Relaxed structures: amorphous SiO2/HfO2 with an oxide layer of 75% Li and 25% Mg

Each slab has the added oxide between SiO2 below and HfO2 above. Learned potentials melted, quenched and relaxed it. DFT then relaxed only its middle, for up to 12 steps.

A slab (Hf24Li6Mg2O101Si24), relaxed in r2SCAN:
157
Lattice="10.5 0 0 0 10.5 0 0 0 28" pbc="T T F"
O 2.17 0.05 5.446
O 9.89 1.242 5.405
O 4.675 0.869 5.471
O 7.197 1.579 5.648
O 4.207 8.718 5.807
O 5.341 3.475 5.926
Si 0.76 0.581 6.098
Si 3.661 10.243 6.076
Si 5.706 1.906 6.191
O 4.379 6.017 6.185
O 2.787 3.875 6.287
Si 8.631 1.666 6.398
Si 4.265 4.461 6.64
Si 4.683 7.5 6.798
O 0.191 9.733 6.805
O 1.183 1.843 7.024
O 8.65 3.185 6.987
O 0.354 4.46 6.956
O 6.298 7.531 7.059
Si 1.56 3.396 7.235
O 8.454 5.859 7.362
O 8.646 0.603 7.641
Si 9.352 4.511 7.591
O 3.704 10.429 7.701
O 5.608 1.663 7.808
Si 7.62 7.162 7.946
O 8.622 8.437 7.943
Si 9.533 9.768 7.948
O 3.813 7.754 8.154
O 4.452 4.374 8.264
Li 1 6.177 8.445
Si 4.726 0.668 8.731
O 2.054 3.38 8.78
O 9.582 4.357 9.187
O 2.503 5.8 9.233
Si 3.545 3.469 9.332
O 10.249 10.108 9.324
O 7.075 6.618 9.358
O 3.972 1.887 9.53
Si 3.332 7.084 9.561
O 5.559 10.327 9.82
O 2.217 8.16 10.238
O 0.134 6.516 10.299
O 4.649 6.844 10.489
Si 10.161 4.965 10.608
Si 6.24 6.661 10.776
O 7.994 10.241 10.75
Si 9.593 10.197 10.806
O 3.587 3.881 10.918
Si 6.493 0.25 11.127
Si 0.885 7.76 11.084
Li 5.578 3.415 11.229
O 0.912 4.179 11.223
O 10.196 8.816 11.39
O 6.47 1.803 11.545
O 10.125 1.022 11.554
O 6.462 5.16 11.585
O 9.053 5.03 11.746
O 6.888 7.743 11.676
Si 2.289 3.653 11.941
O 2.051 2.03 12.132
O 5.973 10.001 12.492
O 1.411 7.515 12.622
Si 0.732 1.274 12.72
Si 7.725 5.079 12.683
O 1.117 10.286 13.212
O 2.558 4.364 13.323
Mg 6.761 1.922 13.526
O 7.756 3.644 13.509
Mg 7.255 8.1 13.476
Si 1.62 8.819 13.652
Li 1.265 5.62 13.767
O 7.761 6.214 13.795
O 0.121 2.174 13.906
O 3.174 9.054 13.937
Hf 4.842 10.058 14.08
O 8.648 9.195 14.244
O 5.079 1.436 14.395
Li 3.058 3.32 14.752
O 8.212 1.288 14.923
Hf 9.277 3.212 14.943
O 0.828 8.311 14.938
O 10.392 4.891 15.034
O 5.84 8.604 14.98
Li 8.99 6.347 15.146
Si 8.561 10.261 15.386
O 7.734 3.804 16.428
O 2.383 3.815 16.451
O 9.834 10.216 16.541
O 7.472 9.795 16.561
O 7.185 6.654 16.736
O 4.725 6.524 16.815
Hf 0.495 8.328 16.832
O 4.946 0.081 16.941
O 5.112 2.958 16.926
O 10.144 3.017 16.857
O 9.789 6.68 16.853
Hf 0.719 4.925 17
O 1.821 6.722 17.016
Hf 5.957 8.293 16.962
Hf 6.104 4.912 17.128
Li 0.496 1.347 17.394
Si 5.636 1.505 17.49
O 1.968 9.245 17.715
O 7.183 1.485 17.992
O 2.252 1.481 18.128
Hf 8.637 3.186 18.235
Hf 3.21 3.254 18.187
Hf 3.35 6.524 18.282
Hf 8.536 10.143 18.312
Hf 8.455 6.693 18.355
Hf 3.372 10.335 18.363
O 4.451 8.41 18.644
O 7.266 8.43 18.604
O 2.07 4.855 18.699
O 4.63 4.878 18.716
O 7.297 4.912 18.684
O 9.85 4.891 18.705
O 9.839 8.508 18.715
O 9.643 1.367 18.813
O 4.71 1.531 18.867
O 3.427 3.179 20.438
O 8.678 3.173 20.434
O 3.42 6.688 20.442
O 8.672 6.683 20.435
O 3.418 10.186 20.439
O 8.668 10.183 20.433
O 0.705 3.18 20.627
O 5.955 3.181 20.626
O 0.698 6.682 20.634
O 5.947 6.683 20.636
O 0.696 10.184 20.633
O 5.946 10.182 20.635
Hf 4.834 1.433 20.922
Hf 10.084 1.432 20.919
Hf 4.838 4.93 20.923
Hf 10.089 4.928 20.918
Hf 4.831 8.434 20.927
Hf 10.083 8.433 20.919
Hf 2.171 3.18 22.021
Hf 7.422 3.178 22.018
Hf 2.169 6.683 22.024
Hf 7.422 6.68 22.02
Hf 2.167 10.184 22.023
Hf 7.419 10.181 22.02
O 1.02 1.436 22.448
O 3.462 1.433 22.396
O 6.272 1.434 22.447
O 8.712 1.427 22.392
O 1.025 4.93 22.447
O 3.466 4.931 22.392
O 6.277 4.929 22.447
O 8.716 4.927 22.386
O 1.02 8.433 22.447
O 3.46 8.438 22.399
O 6.272 8.432 22.45
O 8.712 8.432 22.39

A slab (Hf24Li6Mg2O101Si24), relaxed in r2SCAN:
157
Lattice="10.5 0 0 0 10.5 0 0 0 28" pbc="T T F"
O 2.688 8.373 5.392
O 5.634 8.903 5.432
O 8.114 7.74 5.489
O 8.917 5.226 5.724
O 0.233 7.231 5.714
O 9.83 2.774 5.937
O 7.098 3.295 6.141
O 2.514 5.866 6.062
Si 4.132 8.754 6.094
O 1.936 1.716 6.212
Si 9.237 6.753 6.152
Si 1.753 7.309 6.239
Si 7.04 8.724 6.236
O 4.581 2.198 6.402
Si 8.638 3.799 6.438
O 4.945 4.82 6.383
O 7.721 10.191 6.455
O 3.812 10.216 6.702
O 10.269 0.332 6.808
Si 0.407 1.832 6.764
Si 5.612 3.394 6.806
Si 3.354 1.25 6.913
Si 3.883 5.871 6.957
O 4.424 7.41 6.982
Si 8.854 0.055 7.568
O 9.16 6.843 7.775
O 6.888 8.104 7.758
O 1.863 7.658 7.859
O 8.757 3.938 8.065
O 0.353 2.418 8.302
O 8.46 1.379 8.418
O 5.71 3.415 8.41
O 3.043 1.366 8.482
O 3.432 5.638 8.512
Si 8.254 7.881 8.629
O 9.001 9.326 8.612
Si 9.342 2.672 8.896
Si 2.546 6.866 9.137
Si 5.59 2.961 9.978
O 1.313 6.235 10.014
O 6.022 1.369 10.078
Si 3.051 1.629 10.06
O 7.824 7.423 10.086
O 3.438 7.723 10.179
O 3.962 2.95 10.349
O 9.575 2.881 10.478
O 1.606 1.991 10.663
O 3.726 0.349 10.807
O 6.01 9.341 10.836
Si 5.352 0.309 11.152
O 6.213 3.778 11.19
Si 6.746 7.946 11.182
O 5.622 6.765 11.329
Si 0.434 2.82 11.389
Si 4.034 7.035 11.547
Si 1.516 5.787 11.558
O 3.163 5.618 11.733
O 0.84 4.341 11.817
Li 4.204 3.858 12.116
Li 6.852 2.379 12.476
Li 7.222 4.838 12.511
O 1.001 6.992 12.526
O 7.646 8.029 12.492
O 5.559 0.832 12.64
O 0.141 1.969 12.725
O 3.795 7.841 12.879
O 0.423 9.708 13.024
O 8.144 3.483 13.372
Si 0.549 8.162 13.592
Si 0.436 0.694 13.738
O 3.956 3.011 13.868
Si 8 7.657 14.023
Mg 4.174 0.983 14.098
O 9.63 7.645 14.17
O 7.318 6.233 14.372
O 9.56 0.903 14.611
O 1.727 1.009 14.638
Hf 9.24 2.892 14.778
O 1.586 8.263 14.837
O 4.244 9.558 14.842
O 4.197 5.537 14.905
Hf 3.64 7.628 14.878
O 7.556 8.948 14.882
Si 4.19 3.917 15.151
O 0.519 3.348 15.486
O 5.557 1.137 15.584
Li 8.978 9.973 15.589
O 5.714 3.776 15.819
Hf 5.968 9.661 15.88
O 5.368 7.627 15.954
Hf 6.255 5.881 16.164
O 3.164 3.471 16.427
O 8.234 3.397 16.498
Hf 1.529 2.027 16.611
O 2.725 0.337 16.817
O 7.731 0.401 16.774
O 2.819 7.337 16.78
Hf 6.607 2.147 16.919
O 7.631 7.028 17.045
Hf 1.646 9.028 17.041
O 10.471 10.213 16.97
Mg 1.465 6.095 17.508
O 10.269 5.27 17.764
O 0.356 7.733 17.812
O 5.402 9.677 17.813
O 5.192 5.38 17.87
O 10.451 2.102 17.968
Hf 9.084 0.314 18.279
O 5.181 2.15 18.279
Hf 9.23 3.725 18.343
Li 6.505 8.201 18.308
Hf 3.92 0.379 18.413
Hf 3.971 3.892 18.39
Hf 9.091 6.991 18.351
Li 3.885 6.876 18.458
O 2.65 2.122 18.733
O 7.918 2.029 18.79
O 2.624 5.324 18.832
O 8.233 8.976 18.823
O 2.627 9.246 18.816
O 8.007 5.316 18.928
O 3.926 0.242 20.476
O 9.175 0.243 20.475
O 9.172 3.744 20.475
O 3.921 3.752 20.473
O 3.927 7.244 20.473
O 9.176 7.247 20.472
O 1.399 0.245 20.67
O 6.649 0.244 20.667
O 1.396 3.745 20.67
O 6.646 3.745 20.669
O 1.402 7.247 20.665
O 6.651 7.246 20.672
Hf 2.512 1.996 20.959
Hf 7.763 1.995 20.959
Hf 2.515 5.496 20.957
Hf 7.763 5.495 20.958
Hf 2.518 8.996 20.959
Hf 7.768 8.995 20.96
Hf 5.183 0.243 22.057
Hf 10.43 0.243 22.058
Hf 5.175 3.745 22.056
Hf 10.426 3.744 22.059
Hf 5.18 7.245 22.059
Hf 10.433 7.245 22.054
O 3.886 2.001 22.428
O 9.135 1.996 22.432
O 3.883 5.498 22.433
O 9.136 5.498 22.429
O 3.891 8.994 22.433
O 9.142 8.996 22.432
O 1.076 1.994 22.486
O 6.326 1.994 22.482
O 1.076 5.496 22.48
O 6.325 5.494 22.483
O 1.083 8.994 22.482
O 6.332 8.996 22.484

A slab (Hf24Li6Mg2O101Si24), relaxed in r2SCAN:
157
Lattice="10.5 0 0 0 10.5 0 0 0 28" pbc="T T F"
O 8.064 9.692 5.398
O 6.904 7.275 5.64
O 8.141 2.042 5.84
O 1.685 6.778 5.909
O 9.667 7.594 5.914
O 1.143 9.414 5.903
O 4.306 6.373 6.036
Si 8.178 8.204 6.103
O 1.596 1.596 6.217
O 2.412 4.269 6.277
Si 8.206 0.493 6.393
Si 0.683 7.931 6.437
O 10.346 3.455 6.592
Si 2.838 5.842 6.563
Si 5.647 7.048 6.692
Si 0.858 0.258 6.785
O 9.749 0.4 6.907
Si 1.409 3.101 6.85
Si 8.802 3.103 6.916
O 8.108 4.556 7.091
O 5.395 8.51 7.421
O 6.993 0.261 7.488
O 7.948 8.412 7.724
O 6.148 6.028 7.84
O 0.767 7.976 8.068
O 2.857 6.079 8.157
Si 6.639 9.309 8.156
O 8.52 2.298 8.313
O 1.36 10.481 8.308
O 1.627 2.932 8.437
Si 7.375 5.182 8.408
O 8.579 5.891 9.172
Si 0.899 9.18 9.158
O 6.852 3.969 9.342
Si 2.119 6.665 9.512
Si 7.764 2.655 9.712
O 6.224 9.47 9.714
O 3.156 1.056 9.899
Si 2.175 2.28 9.889
O 0.617 6.148 9.882
O 2.103 8.361 9.964
O 10.298 9.775 10.12
Li 3.71 9.908 10.116
O 6.791 1.454 10.156
Si 9.557 6.244 10.398
O 3.179 6.152 10.576
O 0.764 1.97 10.676
O 9.022 7.739 10.727
O 2.854 3.491 10.82
Si 6.726 0.029 10.875
O 8.806 2.817 10.945
Si 9.439 9.145 11.349
O 8.102 10.016 11.489
Si 10.122 2.279 11.743
O 9.315 5.474 11.751
O 5.684 0.029 12.107
Si 3.631 3.528 12.227
Si 3.258 6.37 12.169
O 4.897 2.525 12.301
O 3.791 7.848 12.475
O 4.097 5.05 12.644
O 10.383 8.981 12.645
O 9.825 1.029 12.721
Li 7.892 6.223 12.733
Mg 1.805 8.411 12.743
O 0.166 3.415 12.825
O 1.769 6.418 12.895
Si 4.984 1.131 13.126
Mg 10.487 5.49 13.287
Li 5.48 8.423 13.262
O 3.54 0.425 13.39
O 2.693 3.052 13.466
O 7.273 7.797 13.635
Si 1.222 3.132 14.075
Hf 10.333 10.434 14.335
O 1.781 9.447 14.4
O 5.692 1.313 14.543
O 9.089 6.115 14.56
Si 3.265 10.043 14.73
O 0.848 1.762 14.847
O 1.018 4.581 14.813
Si 8.243 7.463 14.859
O 4.422 8.911 14.903
Li 7.527 1.692 15.019
Li 2.65 6.132 15.023
O 9.428 8.605 15.256
O 9.094 0.809 15.602
O 3.353 0.38 16.121
O 7.211 7.354 16.225
O 6.837 2.758 16.416
O 1.518 6.791 16.487
O 4.309 6.599 16.59
Hf 5.281 8.348 16.637
Hf 5.159 1.604 16.667
O 4.207 3.322 16.651
O 0.776 10.207 16.719
O 6.27 10.222 16.718
Hf 0.362 4.977 16.759
Hf 10.495 1.709 16.938
O 1.439 3.216 16.872
O 9.418 3.591 17.025
Hf 0.073 8.283 17.028
Li 5.102 4.934 17.135
O 9.582 6.427 17.444
O 3.771 8.705 17.959
Hf 7.744 3.131 18.071
Hf 2.875 6.721 18.137
O 8.966 8.774 18.125
Hf 2.498 10.356 18.082
O 8.949 1.37 18.233
Hf 2.918 3.297 18.208
Hf 7.812 6.882 18.176
Hf 7.645 10.319 18.165
O 3.806 1.4 18.341
O 6.919 5.05 18.414
O 1.203 1.429 18.63
O 6.42 1.547 18.622
O 3.851 5.047 18.607
O 1.3 5.126 18.56
O 6.443 8.405 18.583
O 1.32 8.469 18.62
O 2.419 3.27 20.261
O 7.674 3.267 20.27
O 2.423 6.766 20.261
O 7.674 6.76 20.266
O 2.419 10.264 20.261
O 7.668 10.27 20.268
O 5.144 3.266 20.455
O 10.395 3.27 20.466
O 5.147 6.766 20.463
O 10.395 6.77 20.458
O 5.143 10.269 20.463
O 10.389 10.266 20.453
Hf 1.004 1.516 20.741
Hf 1.01 5.021 20.747
Hf 6.261 5.016 20.749
Hf 1.008 8.52 20.743
Hf 6.257 8.518 20.749
Hf 6.259 1.518 20.753
Hf 3.671 3.266 21.845
Hf 3.671 6.765 21.849
Hf 3.668 10.266 21.848
Hf 8.922 10.266 21.85
Hf 8.922 3.267 21.856
Hf 8.924 6.767 21.851
O 2.372 1.516 22.214
O 7.625 1.521 22.229
O 2.373 5.022 22.224
O 7.625 5.016 22.227
O 2.376 8.518 22.218
O 7.628 8.516 22.22
O 4.813 1.521 22.274
O 10.067 1.512 22.269
O 4.815 5.012 22.268
O 10.069 5.022 22.274
O 4.817 8.516 22.274
O 10.07 8.519 22.271

A slab (Hf24Li6Mg2O101Si24), relaxed in r2SCAN:
157
Lattice="10.5 0 0 0 10.5 0 0 0 28" pbc="T T F"
O 3.106 8.949 5.403
O 0.48 10.253 5.432
O 5.95 8.423 5.554
O 4.925 0.256 5.884
O 8.492 9.428 5.991
O 8.967 1.576 6.132
Si 4.584 9.181 6.081
Si 1.683 9.349 6.126
O 7.892 6.78 6.229
Si 9.61 0.079 6.31
Si 7.364 8.308 6.398
O 0.907 7.991 6.519
O 6.48 2.259 6.647
O 8.209 4.13 6.822
O 10.202 5.732 6.942
Si 5.309 1.259 7.088
Si 8.014 2.541 7.054
Si 8.597 5.654 7.173
O 2.145 10.183 7.438
O 3.987 2.076 7.456
Si 0.682 6.831 7.598
O 4.511 8.769 7.675
O 10.131 0.107 7.868
O 2.105 6.207 7.969
O 7.072 8.589 7.982
Si 1.116 0.447 8.431
O 5.833 0.377 8.35
O 1.533 2.036 8.416
O 8.243 2.182 8.626
Si 5.747 9.278 8.62
Si 3.064 2.583 8.654
O 3.358 4.165 8.722
O 8.265 6.064 8.723
O 0.012 7.313 9.002
Si 2.675 5.5 9.289
Si 9.088 6.976 9.782
O 1.411 10.333 9.895
O 3.759 1.932 10.025
O 1.328 4.772 10.039
Si 8.593 2.4 10.175
O 10.207 2.485 10.207
O 5.799 9.352 10.193
Li 5.895 0.934 10.286
O 3.591 6.184 10.409
O 8.056 8.058 10.438
O 8.062 3.826 10.73
Si 0.713 3.562 10.924
O 3.268 8.593 10.863
O 7.794 1.228 10.999
O 9.495 6.082 11.023
Si 2.143 9.693 11.221
Si 6.716 8.489 11.264
Si 3.234 1.918 11.598
O 1.85 2.708 11.624
Si 3.926 7.289 11.632
Si 8.887 4.796 11.745
O 5.613 7.381 11.681
O 2.968 0.383 11.978
O 10.28 4.062 12.169
O 1.046 9.036 12.16
O 7.058 9.601 12.365
O 9.546 0.102 12.549
Si 7.98 0.464 12.522
O 4.283 2.595 12.591
O 7.972 5.212 12.937
O 3.44 7.122 13.127
Si 10.403 9.397 13.281
O 9.458 8.107 13.416
O 5.397 4.733 13.57
O 7.493 1.335 13.73
O 2.717 4.492 13.746
Si 4.112 3.725 13.826
Li 0.822 4.03 13.772
Si 6.873 5.005 14.162
Mg 2.206 6.276 14.527
Li 5.287 7.281 14.605
O 0.554 9.891 14.645
O 0.252 5.743 14.722
O 7.016 6.52 14.73
Hf 9.069 6.831 14.894
O 0.007 2.952 15.042
O 7.537 3.897 15.085
Li 0.971 1.293 15.207
Li 5.871 1.41 15.19
Mg 8.644 2.061 15.201
O 4.297 3.008 15.254
O 4.968 7.761 16.332
O 9.31 8.153 16.291
O 9.395 0.511 16.43
O 2.224 5.515 16.436
O 5.298 0.029 16.521
Hf 0.267 4.353 16.483
O 2.018 8.17 16.488
O 2.118 0.255 16.616
O 7.074 1.947 16.591
O 8.932 5.584 16.631
Hf 0.333 9.532 16.787
O 5.555 4.99 16.852
Hf 3.673 4.112 16.981
Hf 3.757 9.253 16.991
Li 7.001 9.403 17.016
Hf 7.415 4.017 17.238
O 1.75 3.114 17.252
O 9.356 3.197 17.439
O 7.206 7.851 18.04
Hf 5.728 1.302 18.126
O 4.065 2.538 18.109
Hf 5.513 6.732 18.07
Hf 2.231 1.435 18.218
Hf 8.82 1.397 18.177
Hf 1.975 6.822 18.152
Hf 8.987 6.943 18.2
O 0.256 8.098 18.36
O 0.349 5.472 18.477
O 3.762 7.924 18.515
O 3.799 0.087 18.648
O 7.313 0.053 18.625
O 0.312 0.41 18.558
O 3.675 5.376 18.612
O 7.351 5.457 18.687
O 7.154 2.731 18.792
O 2.036 1.305 20.283
O 5.537 1.305 20.286
O 9.038 1.306 20.286
O 2.039 6.557 20.292
O 5.538 6.553 20.289
O 9.041 6.557 20.289
O 2.041 4.03 20.481
O 5.54 4.026 20.483
O 9.041 4.03 20.486
O 2.041 9.278 20.484
O 5.541 9.276 20.481
O 9.039 9.278 20.483
Hf 0.29 5.145 20.774
Hf 3.791 5.144 20.771
Hf 7.29 5.142 20.771
Hf 0.289 10.393 20.767
Hf 3.791 10.391 20.766
Hf 7.291 10.393 20.769
Hf 2.04 2.555 21.869
Hf 5.539 2.554 21.872
Hf 9.04 2.555 21.872
Hf 2.039 7.807 21.877
Hf 5.54 7.806 21.873
Hf 9.039 7.806 21.873
O 0.289 1.26 22.239
O 3.789 1.259 22.237
O 7.291 1.259 22.243
O 0.289 6.511 22.247
O 3.791 6.51 22.245
O 7.29 6.51 22.242
O 0.293 3.7 22.296
O 3.79 3.701 22.297
O 7.289 3.7 22.298
O 0.289 8.954 22.296
O 3.791 8.952 22.297
O 7.288 8.951 22.297

A slab (Hf24Li6Mg2O101Si24), relaxed in r2SCAN:
157
Lattice="10.5 0 0 0 10.5 0 0 0 28" pbc="T T F"
O 5.563 3.87 5.414
O 8.309 4.967 5.428
O 2.836 3.386 5.648
O 0.028 6.51 5.687
O 0.514 9.245 5.803
O 0.252 3.848 5.911
O 1.137 1.319 6.106
Si 7.028 4.199 6.115
Si 9.777 5.136 6.15
O 6.629 0.207 6.308
O 9.182 0.542 6.327
O 7.637 2.713 6.324
Si 4.324 3.213 6.29
O 4.456 1.588 6.418
Si 1.472 2.885 6.384
Si 0.607 7.782 6.517
O 4.326 9.26 6.467
Si 0.201 0.11 6.638
Si 7.81 1.194 6.824
O 2.194 7.564 6.836
Si 5.103 0.162 6.86
O 6.644 5.121 7.411
Si 3.623 8.075 7.406
O 4.559 6.758 7.62
O 4.365 4.037 7.712
O 9.522 5.233 7.737
O 10.154 7.907 7.841
O 1.792 2.909 7.976
Si 5.218 5.362 8.179
O 0.399 10.289 8.26
O 7.838 1.337 8.425
O 5.194 0.178 8.468
O 3.38 8.829 8.832
Si 10.381 8.952 9.073
O 9.721 3.335 9.276
Si 9.501 4.935 9.276
O 3.016 0.998 9.501
Si 2.286 2.449 9.462
Si 4.013 10.198 9.496
O 8.914 9.48 9.585
Si 8.152 0.413 9.82
O 5.164 5.385 9.763
O 0.254 5.711 9.918
O 0.867 8.292 10.134
O 3.205 3.592 10.228
O 8.196 5.251 10.21
O 2.704 6.255 10.198
O 1.112 2.295 10.598
Si 3.751 5.091 10.569
Si 10.022 2.64 10.7
Si 1.216 6.772 10.651
O 9.121 1.315 10.77
O 6.958 0.119 10.92
O 4.546 9.831 10.977
Li 6.144 6.181 11.471
O 9.561 3.724 11.806
Si 8.566 5.018 11.837
Si 5.937 9.62 11.847
O 4.42 5.277 12.008
O 6.483 8.125 11.992
O 1.142 6.795 12.222
Li 2.149 2.757 12.314
O 9.153 6.437 12.295
Li 7.566 1.202 12.59
O 7.215 4.743 12.665
O 2.517 4.301 13.334
O 5.876 10.338 13.343
O 0.768 2.514 13.357
Mg 7.771 7.51 13.368
Si 0.051 6.896 13.473
Si 3.936 5.017 13.561
O 8.831 1.252 13.773
O 9.53 8.225 13.803
O 4.92 3.927 14.219
O 10.341 5.451 14.22
Si 10.293 1.599 14.252
O 3.958 6.397 14.304
O 1.21 7.607 14.516
O 0.621 0.273 14.633
Hf 1.171 4.121 14.81
Hf 6.844 4.408 14.767
O 4.031 8.979 14.812
Si 4.988 10.257 14.855
O 4.121 1.093 15.029
O 7.388 6.446 14.975
Li 2.437 0.193 15.115
Li 7.789 0.818 15.281
O 6.946 2.53 15.412
Hf 10.447 9.023 15.455
O 10.279 2.678 15.564
Hf 2.94 7.435 15.678
Mg 4.373 2.795 16.003
O 1.919 5.536 16.105
O 5.982 10.114 16.178
O 8.407 4.412 16.28
O 1.875 9.274 16.318
O 2.255 2.991 16.36
O 8.902 10.085 16.397
O 5.771 4.547 16.597
O 9.736 7.541 16.632
Hf 8.295 6.326 16.777
Li 7.293 8.935 16.928
O 4.016 6.74 17.276
Hf 0.577 2.633 17.43
Hf 7.281 3.093 17.398
O 5.52 2.008 17.714
O 6.835 7.174 17.756
O 0.811 0.788 17.898
O 8.972 2.122 17.925
O 1.754 7.462 18.098
Hf 5.492 0.157 18.214
Hf 2.162 5.578 18.167
Hf 9.212 0.158 18.29
Hf 5.451 5.739 18.255
Hf 1.86 9.412 18.283
O 0.598 4.272 18.584
O 3.813 9.735 18.715
O 7.285 9.943 18.678
O 7.125 4.49 18.795
O 3.789 4.574 18.807
O 10.474 9.251 18.901
O 1.992 0.435 20.442
O 5.497 0.432 20.441
O 8.995 0.436 20.442
O 2.001 5.685 20.455
O 5.5 5.684 20.455
O 9.002 5.69 20.462
O 1.996 3.158 20.647
O 5.499 3.157 20.644
O 2 8.405 20.639
O 5.498 8.403 20.64
O 8.999 8.408 20.648
O 8.998 3.162 20.65
Hf 0.249 4.276 20.943
Hf 3.748 4.273 20.936
Hf 7.248 4.276 20.941
Hf 0.25 9.524 20.924
Hf 3.749 9.522 20.922
Hf 7.248 9.521 20.926
Hf 1.995 1.683 22.03
Hf 5.496 1.683 22.029
Hf 8.995 1.683 22.031
Hf 2.002 6.939 22.037
Hf 5.499 6.937 22.038
Hf 9.001 6.94 22.044
O 0.244 0.389 22.399
O 3.747 0.39 22.393
O 7.245 0.389 22.398
O 0.257 5.643 22.419
O 3.752 5.642 22.41
O 7.249 5.642 22.416
O 0.246 2.83 22.465
O 3.746 2.831 22.459
O 7.245 2.831 22.463
O 0.253 8.086 22.458
O 3.75 8.087 22.458
O 7.247 8.085 22.459

A slab (Hf24Li6Mg2O101Si24), relaxed in r2SCAN:
157
Lattice="10.5 0 0 0 10.5 0 0 0 28" pbc="T T F"
O 8.124 0.929 5.473
O 7.974 6.078 5.617
O 0.269 1.223 5.745
O 9.106 3.44 5.674
O 7.489 8.835 5.69
O 5.513 0.102 5.786
Si 9.298 1.867 6.111
Si 7.098 10.354 6.135
O 2.879 0.58 6.285
O 4.642 2.486 6.378
Si 8.251 4.642 6.396
O 5.643 7.14 6.41
Si 7.268 7.373 6.371
O 1.047 9.253 6.55
O 6.774 4.021 6.595
O 4.247 4.987 6.633
Si 1.318 0.357 6.666
Si 4.408 0.924 6.67
O 2.831 7.26 6.729
Si 5.257 3.793 7.064
Si 4.265 6.544 7.053
Si 1.547 7.996 7.456
O 7.22 0.104 7.747
O 9.171 1.807 7.731
O 0.276 7.023 7.739
O 9.016 5.047 7.785
O 8.074 7.434 7.804
O 1.049 0.831 8.203
O 4.71 0.629 8.26
Si 9.333 6.546 8.359
O 5.75 8.758 8.563
O 5.366 3.629 8.677
O 4.401 6.579 8.675
Si 6.03 10.327 8.8
Si 10.263 1.562 8.884
O 2.059 8.61 8.864
O 2.837 3.448 9.237
O 0.232 3.025 9.409
Si 5.064 7.696 9.6
Si 4.392 3.437 9.928
O 9.304 6.478 9.955
O 9.42 0.797 10.136
O 6.662 0.227 10.228
Si 1.557 3.388 10.276
Si 2.338 8.676 10.444
O 6.25 7.025 10.465
Li 3.02 1.104 10.642
O 3.935 8.219 10.645
O 1.635 4.91 10.85
O 4.476 2.181 10.87
O 4.978 4.705 10.918
Si 7.987 0.864 11.012
O 1.281 7.571 11.018
O 2.171 10.094 11.056
O 1.656 2.301 11.435
Si 6.052 5.801 11.503
Si 8.951 6.416 11.517
O 7.579 2.252 11.63
O 7.651 5.418 11.812
Si 1.28 6.166 11.787
Li 0.863 0.52 11.852
Li 5.686 1.568 12.031
O 8.726 7.902 12.058
O 10.252 5.82 12.303
Li 3.717 4.854 12.352
O 7.993 10.337 12.357
Li 8.36 3.585 12.598
O 5.311 6.294 12.838
O 2.455 6.307 12.873
Li 2.558 2.424 13.047
Si 9.009 9.203 12.968
O 10.453 9.814 13.135
O 5.003 0.096 13.472
O 3.597 3.763 13.77
Hf 3.917 7.275 13.907
O 2.354 0.955 14.144
O 9.261 3.576 14.34
O 2.973 8.999 14.297
Si 3.618 0.014 14.395
O 8.321 8.879 14.446
Hf 6.54 9.971 14.699
Mg 0.754 10.466 14.765
O 1.329 4.579 14.897
Si 2.978 4.449 15.049
O 5.481 8.154 15
Si 10.208 4.69 15.076
O 9.62 6.224 15.105
O 3.462 6.03 15.347
O 7.106 1.254 15.39
O 4.343 0.333 15.869
O 10.165 1.035 16.023
Hf 8.67 2.392 16.078
Hf 8.929 7.713 16.303
O 0.209 9.046 16.282
Mg 5.348 2.324 16.445
O 3.601 3.661 16.385
O 6.996 3.562 16.639
O 10.038 4.023 16.59
O 7.043 9.294 16.619
Hf 5.508 7.805 17.029
O 3.535 8.551 17.017
O 7.377 6.674 17.086
Hf 1.647 7.823 17.157
O 10.213 6.847 17.596
O 1.912 0.735 17.761
O 2.053 6.015 17.803
Hf 10.472 0.075 17.877
O 5.036 6.077 17.874
O 5.38 1.077 18.032
O 8.653 1.341 17.97
Hf 3.682 10.41 17.975
Hf 6.902 4.888 18.101
Hf 3.529 4.67 18.178
Hf 7.133 0.039 18.261
Hf 0.16 4.981 18.252
O 8.862 9.252 18.508
O 5.433 9.051 18.647
O 1.74 3.74 18.708
O 5.282 3.73 18.696
O 8.756 4.259 18.723
O 1.538 8.937 18.685
O 0.031 5.037 20.302
O 3.528 5.045 20.3
O 7.027 5.046 20.303
O 0.027 10.287 20.299
O 3.527 10.294 20.295
O 7.027 10.294 20.297
O 0.029 2.511 20.493
O 3.528 2.519 20.496
O 7.031 2.52 20.491
O 0.028 7.761 20.484
O 3.529 7.767 20.498
O 7.027 7.768 20.496
Hf 1.778 3.632 20.785
Hf 5.279 3.636 20.781
Hf 8.781 3.634 20.784
Hf 1.777 8.881 20.777
Hf 5.277 8.884 20.783
Hf 8.778 8.883 20.778
Hf 0.027 1.043 21.884
Hf 3.527 1.046 21.881
Hf 7.028 1.05 21.88
Hf 0.028 6.298 21.882
Hf 3.527 6.296 21.886
Hf 7.027 6.299 21.887
O 1.776 10.251 22.249
O 1.776 2.193 22.313
O 5.28 2.196 22.305
O 8.778 2.195 22.31
O 1.78 5.003 22.257
O 5.276 5.005 22.255
O 8.778 5.005 22.256
O 1.773 7.446 22.308
O 5.278 7.447 22.314
O 8.781 7.448 22.307
O 5.275 10.256 22.252
O 8.777 10.253 22.251
